Relaxed structures: KHfPBr2

In KHfPBr2, every Hf atom was replaced by Ti, Zr or Sn. Each began in the structure of KHfPBr2, and the atoms and the lattice relaxed within its symmetry.

KHfPBr2 (P-6m2), relaxed in PBE (GPAW):
{"group": "P-6m2", "cell": {"a": 4.403, "c": 9.445}, "sites": [["Br", "2h", "1/3", "2/3", 0.2868], ["Hf", "1c", "1/3", "2/3", 0], ["K", "1f", "2/3", "1/3", 0.5], ["P", "1a", 0, 0, 0]]}

KHfPBr2 (P-6m2), relaxed in r2SCAN (VASP):
{"group": "P-6m2", "cell": {"a": 4.362, "c": 9.375}, "sites": [["Br", "2h", "1/3", "2/3", 0.2871], ["Hf", "1c", "1/3", "2/3", 0], ["K", "1f", "2/3", "1/3", 0.5], ["P", "1a", 0, 0, 0]]}

KHfPBr2 (P-6m2), relaxed in PW91 (SIESTA):
{"group": "P-6m2", "cell": {"a": 4.393, "c": 9.404}, "sites": [["Br", "2h", "1/3", "2/3", 0.2876], ["Hf", "1c", "1/3", "2/3", 0], ["K", "1f", "2/3", "1/3", 0.5], ["P", "1a", 0, 0, 0]]}

KTiPBr2 (P-6m2), relaxed in PBE (GPAW):
{"group": "P-6m2", "cell": {"a": 4.224, "c": 9.393}, "sites": [["Br", "2h", "1/3", "2/3", 0.2781], ["K", "1f", "2/3", "1/3", 0.5], ["P", "1a", 0, 0, 0], ["Ti", "1c", "1/3", "2/3", 0]]}

KZrPBr2 (P-6m2), relaxed in PBE (GPAW):
{"group": "P-6m2", "cell": {"a": 4.424, "c": 9.474}, "sites": [["Br", "2h", "1/3", "2/3", 0.2881], ["K", "1f", "2/3", "1/3", 0.5], ["P", "1a", 0, 0, 0], ["Zr", "1c", "1/3", "2/3", 0]]}

KSnPBr2 (P-6m2), unstable to distortion according to a learned potential, relaxed in PBE (GPAW):
{"group": "P-6m2", "cell": {"a": 4.482, "c": 9.669}, "sites": [["Br", "2h", "1/3", "2/3", 0.2954], ["K", "1f", "2/3", "1/3", 0.5], ["P", "1a", 0, 0, 0], ["Sn", "1c", "1/3", "2/3", 0]]}

KSnPBr2 (P-6m2), unstable to distortion according to a learned potential, relaxed in r2SCAN (VASP):
{"group": "P-6m2", "cell": {"a": 4.38, "c": 9.624}, "sites": [["Br", "2h", "1/3", "2/3", 0.2935], ["K", "1f", "2/3", "1/3", 0.5], ["P", "1a", 0, 0, 0], ["Sn", "1c", "1/3", "2/3", 0]]}

KSnPBr2 (P-6m2), unstable to distortion according to a learned potential, relaxed in PW91 (SIESTA):
{"group": "P-6m2", "cell": {"a": 4.57, "c": 9.585}, "sites": [["Br", "2h", "1/3", "2/3", 0.3005], ["K", "1f", "2/3", "1/3", 0.5], ["P", "1a", 0, 0, 0], ["Sn", "1c", "1/3", "2/3", 0]]}

KTiPBr2 (P-6m2), held on the lattice of KHfPBr2, relaxed in PBEsol (VASP):
{"group": "P-6m2", "cell": {"a": 4.344, "c": 9.26}, "sites": [["Br", "2h", "1/3", "2/3", 0.2789], ["K", "1f", "2/3", "1/3", 0.5], ["P", "1a", 0, 0, 0], ["Ti", "1c", "1/3", "2/3", 0]]}

KTiPBr2 (P-6m2), held on the lattice of KHfPBr2, relaxed in PBE (GPAW):
{"group": "P-6m2", "cell": {"a": 4.403, "c": 9.446}, "sites": [["Br", "2h", "1/3", "2/3", 0.2782], ["K", "1f", "2/3", "1/3", 0.5], ["P", "1a", 0, 0, 0], ["Ti", "1c", "1/3", "2/3", 0]]}
